Relaxed structures: Pm-3m KMgF3(100) on I4/mmm Sr2TiO4(001)

5 cells of KMgF3(100) on 5 of Sr2TiO4(001), with [01-2] along [2-10]; the film is strained by −1.7% and −1.7% in the plane and +1.3% along its normal. The learned potential PET-MAD placed the film on the substrate, for up to three pairs of terminations. DFT then relaxed up to 6 Å on each side of the interface, with the rest of the substrate held and the rest of the film rigid, and the same atoms of each slab alone.

The interface (75 F, 25 K, 25 Mg, 60 O, 30 Sr and 15 Ti atoms), relaxed in r2SCAN+rVV10:
230
Lattice="3.8813 7.7626 0 -7.7626 3.8813 0 0 0 50.4" pbc="T T F"
O -3.888 3.88 6.656
O -0.007 3.88 6.656
O -3.888 7.762 6.656
O -0.007 7.762 6.656
O 3.874 7.762 6.656
Sr -1.936 1.946 6.822
Sr -5.817 5.828 6.822
Sr -1.936 5.828 6.822
Sr 1.946 5.828 6.822
Sr -1.936 9.709 6.822
Ti 0.002 0.004 8.596
O -3.884 1.941 8.608
O -0.003 1.942 8.608
O -5.825 3.882 8.609
Ti -3.879 3.885 8.596
O -1.944 3.882 8.609
Ti 0.002 3.885 8.596
O 1.937 3.883 8.609
O -3.884 5.823 8.608
O -0.003 5.823 8.608
Ti -3.879 7.767 8.596
O -1.944 7.764 8.609
Ti 0.002 7.767 8.596
O 1.937 7.764 8.609
O -3.884 9.704 8.608
Sr -1.939 1.944 10.454
Sr -5.82 5.825 10.454
Sr -1.939 5.825 10.454
Sr 1.942 5.825 10.454
Sr -1.939 9.706 10.454
O -3.886 3.882 10.609
O -0.005 3.882 10.609
O -3.886 7.764 10.609
O -0.005 7.763 10.609
O 3.876 7.763 10.609
O -1.941 1.941 12.922
O -5.822 5.822 12.922
O -1.941 5.822 12.922
O 1.941 5.822 12.922
O -1.941 9.703 12.922
Sr 0 0 13.081
Sr -3.881 3.881 13.081
Sr 0 3.881 13.081
Sr -3.881 7.763 13.081
Sr 0 7.763 13.081
O -3.881 1.941 14.911
Ti -1.941 1.941 14.911
O 0 1.941 14.911
O -5.822 3.881 14.911
O -1.941 3.881 14.911
O 1.941 3.881 14.911
Ti -5.822 5.822 14.911
O -3.881 5.822 14.911
Ti -1.941 5.822 14.911
O 0 5.822 14.911
Ti 1.941 5.822 14.911
O -1.941 7.763 14.911
O 1.941 7.763 14.911
O -3.881 9.703 14.911
Ti -1.941 9.703 14.911
Sr 0 0 16.742
Sr -3.881 3.881 16.742
Sr 0 3.881 16.742
Sr -3.881 7.763 16.742
Sr 0 7.763 16.742
O -1.941 1.941 16.901
O -5.822 5.822 16.901
O -1.941 5.822 16.901
O 1.941 5.822 16.901
O -1.941 9.703 16.901
O -7.712 3.9 19.148
O -0.013 3.89 19.225
O -3.871 7.678 19.245
O -0.043 7.721 19.178
O -3.835 3.944 19.259
Sr -1.907 1.943 19.363
Sr -5.871 5.822 19.366
Sr -1.889 5.822 19.378
Sr 1.89 5.834 19.358
Sr -1.936 9.703 19.353
O -3.871 1.948 21.148
O 1.943 7.752 21.074
O -3.879 9.688 21.108
O -0.008 1.946 21.169
O -5.806 3.898 21.176
Ti -3.882 3.869 21.183
O -0.002 5.802 21.237
O -5.798 7.749 21.241
O -1.939 7.747 21.233
Ti -3.893 7.788 21.157
Ti 0.032 7.766 21.231
Ti 3.847 7.779 21.193
O -1.954 3.894 21.321
Ti -0.006 3.881 21.288
O -3.873 5.823 21.381
Sr -1.969 9.724 22.907
Sr -5.799 5.733 23.006
Sr -2.001 5.955 23.028
O 3.822 7.749 23.046
Sr -1.936 1.997 23.105
Sr 1.947 5.782 23.057
O 0.148 7.756 23.098
O 0.065 3.792 23.196
O -4.013 3.695 23.307
O -3.81 7.98 23.304
Mg -4.285 3.336 25.315
Mg -3.65 8.407 25.312
F -2.037 9.758 25.372
F -3.144 1.675 25.503
F -5.646 4.804 25.466
F 2.916 6.194 25.455
F -2.302 6.959 25.496
F -0.596 1.297 25.603
F -2.71 4.412 25.697
F -5.257 7.362 25.684
F 0.345 6.586 25.78
Mg 1.813 7.81 25.771
Mg 0.934 2.416 25.911
Mg -1.175 5.482 26.014
F -0.122 3.945 26.142
K -3.162 11.19 27.52
F -4.399 3.217 27.59
K -0.921 8.332 27.561
F -3.568 8.545 27.584
K 1.551 5.099 27.746
K -4.009 5.879 27.674
F 1.871 7.828 27.705
F 1.065 2.225 27.794
K -1.753 2.766 27.756
F -1.337 5.635 27.858
F -2.048 9.761 29.649
Mg -4.387 3.168 29.682
F -0.105 3.938 29.704
F -2.825 4.319 29.723
F 3.019 6.265 29.682
F 0.304 6.65 29.746
F -5.154 7.428 29.694
Mg 1.838 7.817 29.727
Mg -3.589 8.588 29.681
F 0.647 9.365 29.676
F -0.517 1.226 29.761
Mg 1.05 2.363 29.751
F -5.537 4.705 29.754
Mg -1.269 5.508 29.778
F -2.443 7.055 29.778
F 1.058 2.384 31.729
K -1.659 2.772 31.729
F -4.376 3.16 31.729
K -7.093 3.548 31.729
K 1.446 5.101 31.729
F -1.271 5.489 31.729
K -3.988 5.877 31.729
F 1.834 7.818 31.729
K -0.883 8.206 31.729
F -3.6 8.594 31.729
F -0.495 1.219 33.73
F -3.212 1.608 33.73
Mg 1.058 2.384 33.73
Mg -4.376 3.16 33.73
F -0.107 3.936 33.73
F -2.824 4.324 33.73
F -5.54 4.713 33.73
Mg -1.271 5.489 33.73
F 2.998 6.265 33.73
F 0.281 6.653 33.73
F -2.435 7.041 33.73
F -5.152 7.429 33.73
Mg 1.834 7.818 33.73
Mg -3.6 8.594 33.73
F -2.047 9.758 33.73
F 1.058 2.384 35.73
K -1.659 2.772 35.73
F -4.376 3.16 35.73
K -7.093 3.548 35.73
K 1.446 5.101 35.73
F -1.271 5.489 35.73
K -3.988 5.877 35.73
F 1.834 7.818 35.73
K -0.883 8.206 35.73
F -3.6 8.594 35.73
F -0.495 1.219 37.73
F -3.212 1.608 37.73
Mg 1.058 2.384 37.73
Mg -4.376 3.16 37.73
F -0.107 3.936 37.73
F -2.824 4.324 37.73
F -5.54 4.713 37.73
Mg -1.271 5.489 37.73
F 2.998 6.265 37.73
F 0.281 6.653 37.73
F -2.435 7.041 37.73
F -5.152 7.429 37.73
Mg 1.834 7.818 37.73
Mg -3.6 8.594 37.73
F -2.047 9.758 37.73
F 1.056 2.385 39.734
K -1.663 2.768 39.728
F -4.377 3.161 39.734
K 1.442 5.097 39.728
F -1.272 5.49 39.734
K -3.992 5.873 39.728
F 1.833 7.818 39.734
K -0.887 8.202 39.728
F -3.601 8.595 39.734
K -3.215 11.307 39.728
F -0.496 1.22 41.732
F -3.213 1.609 41.733
Mg 1.056 2.385 41.745
Mg -4.378 3.161 41.745
F -0.108 3.937 41.733
F -2.825 4.325 41.732
F -5.542 4.714 41.733
Mg -1.273 5.49 41.745
F 2.997 6.266 41.733
F 0.28 6.654 41.732
F -2.436 7.042 41.733
F -5.154 7.43 41.732
Mg 1.832 7.819 41.745
Mg -3.601 8.595 41.745
F -2.049 9.759 41.732
F 1.056 2.386 43.747
K -1.658 2.773 43.695
F -4.378 3.162 43.747
K -7.092 3.55 43.695
K 1.447 5.102 43.695
F -1.273 5.491 43.747
K -3.987 5.878 43.695
F 1.832 7.82 43.747
K -0.882 8.207 43.695
F -3.602 8.596 43.747

The strained slab of Pm-3m KMgF3(100) alone (75 F, 25 K and 25 Mg atoms), relaxed in r2SCAN+rVV10:
125
Lattice="3.8813 7.7626 0 -7.7626 3.8813 0 0 0 32" pbc="T T F"
F -0.489 1.218 6.961
F -3.207 1.604 6.956
F -0.102 3.933 6.953
F -2.818 4.323 6.96
F -5.536 4.71 6.955
F 3.003 6.263 6.957
F 0.288 6.652 6.957
F -2.431 7.037 6.956
F -5.146 7.428 6.957
F -2.042 9.756 6.956
Mg 1.065 2.382 7.075
Mg -4.37 3.158 7.075
Mg -1.264 5.486 7.076
Mg 1.84 7.817 7.077
Mg -3.593 8.592 7.076
F 1.063 2.383 9.03
K -1.653 2.772 8.976
F -4.372 3.157 9.03
K -7.087 3.548 8.972
K 1.457 5.098 8.975
F -1.264 5.485 9.03
K -3.98 5.874 8.976
F 1.837 7.815 9.031
K -0.873 8.201 8.974
F -3.594 8.591 9.03
F -0.488 1.217 11.021
F -3.207 1.604 11.023
Mg 1.065 2.381 11.032
Mg -4.37 3.157 11.031
F -0.101 3.932 11.022
F -2.818 4.321 11.021
F -5.534 4.71 11.022
Mg -1.264 5.486 11.032
F 3.003 6.262 11.022
F 0.287 6.651 11.025
F -2.43 7.038 11.021
F -5.146 7.427 11.023
Mg 1.84 7.815 11.033
Mg -3.593 8.592 11.032
F -2.042 9.756 11.023
F 1.064 2.381 13.03
K -1.653 2.769 13.03
F -4.37 3.157 13.03
K -7.087 3.545 13.03
K 1.452 5.098 13.03
F -1.264 5.486 13.03
K -3.981 5.874 13.03
F 1.84 7.815 13.03
K -0.876 8.203 13.03
F -3.593 8.591 13.03
F -0.488 1.217 15.03
F -3.205 1.605 15.03
Mg 1.064 2.381 15.03
Mg -4.37 3.157 15.03
F -0.1 3.934 15.03
F -2.817 4.322 15.03
F -5.534 4.71 15.03
Mg -1.264 5.486 15.03
F 3.005 6.262 15.03
F 0.288 6.651 15.03
F -2.429 7.039 15.03
F -5.146 7.427 15.03
Mg 1.84 7.815 15.03
Mg -3.593 8.591 15.03
F -2.041 9.756 15.03
F 1.064 2.381 17.03
K -1.653 2.769 17.03
F -4.37 3.157 17.03
K -7.087 3.545 17.03
K 1.452 5.098 17.03
F -1.264 5.486 17.03
K -3.981 5.874 17.03
F 1.84 7.815 17.03
K -0.876 8.203 17.03
F -3.593 8.591 17.03
F -0.488 1.217 19.03
F -3.205 1.605 19.03
Mg 1.064 2.381 19.03
Mg -4.37 3.157 19.03
F -0.1 3.934 19.03
F -2.817 4.322 19.03
F -5.534 4.71 19.03
Mg -1.264 5.486 19.03
F 3.005 6.262 19.03
F 0.288 6.651 19.03
F -2.429 7.039 19.03
F -5.146 7.427 19.03
Mg 1.84 7.815 19.03
Mg -3.593 8.591 19.03
F -2.041 9.756 19.03
F 1.063 2.382 21.035
K -1.656 2.766 21.029
F -4.371 3.158 21.035
K 1.449 5.094 21.029
F -1.266 5.487 21.035
K -3.985 5.871 21.029
F 1.839 7.816 21.035
K -0.88 8.2 21.029
F -3.595 8.592 21.035
K -3.209 11.305 21.029
F -0.49 1.218 23.032
F -3.206 1.606 23.034
Mg 1.063 2.382 23.045
Mg -4.371 3.158 23.045
F -0.101 3.935 23.034
F -2.818 4.323 23.032
F -5.535 4.711 23.034
Mg -1.266 5.487 23.045
F 3.004 6.263 23.034
F 0.287 6.651 23.032
F -2.43 7.04 23.034
F -5.147 7.428 23.032
Mg 1.839 7.816 23.045
Mg -3.595 8.592 23.045
F -2.042 9.756 23.032
F 1.062 2.383 25.047
K -1.652 2.771 24.996
F -4.371 3.159 25.047
K -7.086 3.547 24.996
K 1.453 5.099 24.996
F -1.266 5.488 25.047
K -3.981 5.876 24.996
F 1.839 7.817 25.047
K -0.876 8.205 24.996
F -3.595 8.593 25.047

The interface (75 F, 25 K, 25 Mg, 60 O, 30 Sr and 15 Ti atoms), relaxed in r2SCAN+rVV10:
230
Lattice="3.8813 7.7626 0 -7.7626 3.8813 0 0 0 50.4" pbc="T T F"
O -3.888 3.88 6.588
O -0.007 3.88 6.588
O -3.888 7.762 6.588
O -0.007 7.762 6.588
O 3.874 7.762 6.588
Sr -1.936 1.946 6.755
Sr -5.817 5.828 6.755
Sr -1.936 5.828 6.755
Sr 1.946 5.828 6.755
Sr -1.936 9.709 6.755
Ti 0.002 0.004 8.528
O -3.884 1.941 8.54
O -0.003 1.942 8.54
O -5.825 3.882 8.542
Ti -3.879 3.885 8.528
O -1.944 3.882 8.542
Ti 0.002 3.885 8.528
O 1.937 3.883 8.542
O -3.884 5.823 8.54
O -0.003 5.823 8.54
Ti -3.879 7.767 8.528
O -1.944 7.764 8.542
Ti 0.002 7.767 8.528
O 1.937 7.764 8.542
O -3.884 9.704 8.54
Sr -1.939 1.944 10.387
Sr -5.82 5.825 10.387
Sr -1.939 5.825 10.387
Sr 1.942 5.825 10.387
Sr -1.939 9.706 10.387
O -3.886 3.882 10.541
O -0.005 3.882 10.541
O -3.886 7.764 10.541
O -0.005 7.763 10.541
O 3.876 7.763 10.541
O -1.941 1.941 12.854
O -5.822 5.822 12.854
O -1.941 5.822 12.854
O 1.941 5.822 12.854
O -1.941 9.703 12.854
Sr 0 0 13.013
Sr -3.881 3.881 13.013
Sr 0 3.881 13.013
Sr -3.881 7.763 13.013
Sr 0 7.763 13.013
O -3.881 1.941 14.844
Ti -1.941 1.941 14.844
O 0 1.941 14.844
O -5.822 3.881 14.844
O -1.941 3.881 14.844
O 1.941 3.881 14.844
Ti -5.822 5.822 14.844
O -3.881 5.822 14.844
Ti -1.941 5.822 14.844
O 0 5.822 14.844
Ti 1.941 5.822 14.844
O -1.941 7.763 14.844
O 1.941 7.763 14.844
O -3.881 9.703 14.844
Ti -1.941 9.703 14.844
Sr 0 0 16.675
Sr -3.881 3.881 16.675
Sr 0 3.881 16.675
Sr -3.881 7.763 16.675
Sr 0 7.763 16.675
O -1.941 1.941 16.834
O -5.822 5.822 16.834
O -1.941 5.822 16.834
O 1.941 5.822 16.834
O -1.941 9.703 16.834
O -3.892 3.865 19.122
O 0.023 3.883 19.134
O -3.889 7.761 19.142
O -0.003 7.774 19.145
O -7.738 3.877 19.155
Sr -1.97 1.964 19.293
Sr -5.803 5.813 19.294
Sr -1.963 5.807 19.29
Sr 1.937 5.805 19.284
Sr -1.923 9.722 19.294
Ti -7.744 3.895 21.121
O -1.93 3.88 21.078
Ti -0.034 3.883 21.133
O 1.935 3.883 21.145
O -3.887 5.817 21.114
O 0.005 5.83 21.13
Ti -3.886 7.726 21.142
O -1.947 7.764 21.146
Ti -0.023 7.778 21.129
O 1.945 7.76 21.141
O -0.004 9.698 21.149
O 0.002 1.939 21.152
O -5.816 3.877 21.181
Ti -3.872 3.889 21.211
O -3.879 9.698 21.152
Sr 1.971 5.835 22.804
Sr -2.047 9.706 22.933
Sr -1.969 1.807 22.959
Sr -1.842 5.832 22.992
Sr -5.905 5.929 22.98
O -7.745 3.875 23.114
O -3.745 3.89 23.073
O -0.038 3.913 23.091
O -3.91 7.698 23.098
O -0.013 7.778 23.108
F 1.265 2.84 25.702
F -1.274 6.039 25.67
F 1.927 8.548 25.698
F -3.398 9.251 25.742
K -1.573 3.426 25.809
F -4.396 3.692 25.842
K -7.062 4.095 25.794
K -3.889 6.527 25.784
K -0.706 8.739 25.806
K 1.496 5.651 25.891
Mg 1.168 2.945 27.721
F -0.007 4.517 27.685
Mg -1.198 6.067 27.727
F 3.06 6.849 27.72
F 0.375 7.222 27.691
F -2.342 7.621 27.748
F -5.063 8.034 27.713
Mg 1.927 8.425 27.723
Mg -3.493 9.191 27.732
F -0.402 1.819 27.755
F -3.126 2.188 27.798
Mg -4.304 3.739 27.767
F -2.728 4.897 27.762
F -5.434 5.308 27.838
F -1.968 10.341 27.872
F 1.141 2.998 29.745
F -1.161 6.069 29.738
F 1.924 8.386 29.744
K -1.568 3.354 29.76
F -4.266 3.749 29.776
K -7.002 4.137 29.765
K 1.541 5.685 29.76
K -3.897 6.46 29.761
K -0.792 8.792 29.765
F -3.538 9.165 29.753
F -0.404 1.804 31.759
F -3.12 2.192 31.759
Mg 1.149 2.968 31.759
Mg -4.285 3.744 31.759
F -0.015 4.521 31.759
F -2.732 4.909 31.759
F -5.449 5.297 31.759
Mg -1.18 6.073 31.759
F 3.09 6.85 31.759
F 0.373 7.238 31.759
F -2.344 7.626 31.759
F -5.061 8.014 31.759
Mg 1.925 8.402 31.759
Mg -3.509 9.178 31.759
F -1.956 10.343 31.759
F 1.149 2.968 33.759
K -1.568 3.356 33.759
F -4.285 3.744 33.759
K -7.002 4.133 33.759
K 1.537 5.685 33.759
F -1.18 6.073 33.759
K -3.897 6.461 33.759
F 1.925 8.402 33.759
K -0.792 8.79 33.759
F -3.509 9.178 33.759
F -0.404 1.804 35.759
F -3.12 2.192 35.759
Mg 1.149 2.968 35.759
Mg -4.285 3.744 35.759
F -0.015 4.521 35.759
F -2.732 4.909 35.759
F -5.449 5.297 35.759
Mg -1.18 6.073 35.759
F 3.09 6.85 35.759
F 0.373 7.238 35.759
F -2.344 7.626 35.759
F -5.061 8.014 35.759
Mg 1.925 8.402 35.759
Mg -3.509 9.178 35.759
F -1.956 10.343 35.759
F 1.149 2.968 37.759
K -1.568 3.356 37.759
F -4.285 3.744 37.759
K -7.002 4.133 37.759
K 1.537 5.685 37.759
F -1.18 6.073 37.759
K -3.897 6.461 37.759
F 1.925 8.402 37.759
K -0.792 8.79 37.759
F -3.509 9.178 37.759
F -0.405 1.804 39.766
F -3.123 2.191 39.766
Mg 1.15 2.969 39.757
Mg -4.284 3.746 39.757
F -0.018 4.519 39.766
F -2.734 4.91 39.766
F -5.452 5.296 39.766
Mg -1.179 6.074 39.757
F 3.087 6.848 39.766
F 0.371 7.238 39.766
F -2.347 7.624 39.766
F -5.062 8.014 39.766
Mg 1.926 8.403 39.757
Mg -3.508 9.18 39.757
F -1.957 10.343 39.766
F 1.148 2.968 41.756
K -1.569 3.357 41.808
F -4.286 3.745 41.756
K -7.003 4.133 41.808
K 1.536 5.686 41.808
F -1.181 6.073 41.756
K -3.898 6.462 41.808
F 1.924 8.402 41.756
K -0.793 8.791 41.808
F -3.51 9.178 41.756
Mg 1.149 2.969 43.71
Mg -4.285 3.746 43.71
Mg -1.18 6.074 43.71
Mg 1.925 8.403 43.71
Mg -3.509 9.18 43.71
F -0.405 1.806 43.824
F -3.125 2.19 43.828
F -0.02 4.518 43.828
F -2.734 4.911 43.824
F -5.454 5.295 43.828
F 3.085 6.847 43.828
F 0.371 7.24 43.824
F -2.349 7.623 43.828
F -5.063 8.016 43.824
F -1.958 10.345 43.824

The strained slab of Pm-3m KMgF3(100) alone (75 F, 25 K and 25 Mg atoms), relaxed in r2SCAN+rVV10:
125
Lattice="3.8813 7.7626 0 -7.7626 3.8813 0 0 0 32" pbc="T T F"
F 1.147 2.967 6.957
K -1.569 3.356 7.013
F -4.287 3.743 6.957
K -7.002 4.132 7.013
K 1.537 5.684 7.013
F -1.182 6.072 6.957
K -3.897 6.46 7.013
F 1.923 8.401 6.957
K -0.792 8.789 7.013
F -3.51 9.177 6.957
Mg 1.148 2.967 8.95
Mg -4.286 3.743 8.95
Mg -1.181 6.072 8.95
Mg 1.924 8.401 8.95
Mg -3.51 9.177 8.95
F -0.405 1.802 8.97
F -3.122 2.19 8.97
F -0.017 4.519 8.97
F -2.734 4.907 8.97
F -5.451 5.295 8.97
F 3.088 6.848 8.97
F 0.371 7.236 8.97
F -2.346 7.624 8.97
F -5.062 8.012 8.97
F -1.957 10.341 8.97
F 1.148 2.967 10.966
K -1.568 3.355 10.974
F -4.286 3.743 10.966
K -7.002 4.131 10.974
K 1.537 5.684 10.974
F -1.181 6.072 10.966
K -3.897 6.46 10.974
F 1.924 8.401 10.966
K -0.792 8.789 10.974
F -3.51 9.177 10.966
F -0.404 1.802 12.973
F -3.121 2.19 12.973
Mg 1.148 2.967 12.973
Mg -4.286 3.743 12.973
F -0.016 4.519 12.973
F -2.733 4.907 12.973
F -5.45 5.295 12.973
Mg -1.181 6.072 12.973
F 3.089 6.848 12.973
F 0.372 7.236 12.973
F -2.345 7.624 12.973
F -5.062 8.012 12.973
Mg 1.924 8.4 12.973
Mg -3.509 9.177 12.973
F -1.957 10.341 12.973
F 1.148 2.967 14.973
K -1.569 3.355 14.973
F -4.286 3.743 14.973
K -7.003 4.131 14.973
K 1.536 5.684 14.973
F -1.181 6.072 14.973
K -3.897 6.46 14.973
F 1.924 8.4 14.973
K -0.792 8.789 14.973
F -3.509 9.177 14.973
F -0.404 1.802 16.974
F -3.121 2.19 16.974
Mg 1.148 2.967 16.974
Mg -4.286 3.743 16.974
F -0.016 4.519 16.974
F -2.733 4.907 16.974
F -5.45 5.295 16.974
Mg -1.181 6.072 16.974
F 3.089 6.848 16.974
F 0.372 7.236 16.974
F -2.345 7.624 16.974
F -5.062 8.012 16.974
Mg 1.924 8.4 16.974
Mg -3.509 9.177 16.974
F -1.957 10.341 16.974
F 1.148 2.967 18.974
K -1.569 3.355 18.974
F -4.286 3.743 18.974
K -7.003 4.131 18.974
K 1.536 5.684 18.974
F -1.181 6.072 18.974
K -3.897 6.46 18.974
F 1.924 8.4 18.974
K -0.792 8.789 18.974
F -3.509 9.177 18.974
F -0.405 1.803 20.98
F -3.124 2.189 20.98
Mg 1.149 2.968 20.972
Mg -4.285 3.744 20.972
F -0.019 4.518 20.98
F -2.734 4.908 20.98
F -5.453 5.294 20.98
Mg -1.18 6.073 20.972
F 3.086 6.846 20.98
F 0.371 7.237 20.98
F -2.348 7.623 20.98
F -5.063 8.013 20.98
Mg 1.925 8.402 20.972
Mg -3.508 9.178 20.972
F -1.958 10.342 20.98
F 1.147 2.967 22.971
K -1.57 3.355 23.023
F -4.287 3.743 22.971
K -7.004 4.132 23.023
K 1.535 5.684 23.023
F -1.182 6.072 22.971
K -3.899 6.46 23.023
F 1.923 8.401 22.971
K -0.794 8.789 23.023
F -3.511 9.177 22.971
Mg 1.148 2.968 24.925
Mg -4.286 3.744 24.925
Mg -1.181 6.073 24.925
Mg 1.924 8.402 24.925
Mg -3.509 9.178 24.925
F -0.406 1.805 25.039
F -3.126 2.188 25.043
F -0.021 4.517 25.043
F -2.735 4.91 25.039
F -5.455 5.293 25.043
F 3.084 6.846 25.043
F 0.37 7.239 25.039
F -2.35 7.622 25.043
F -5.064 8.015 25.039
F -1.958 10.344 25.039
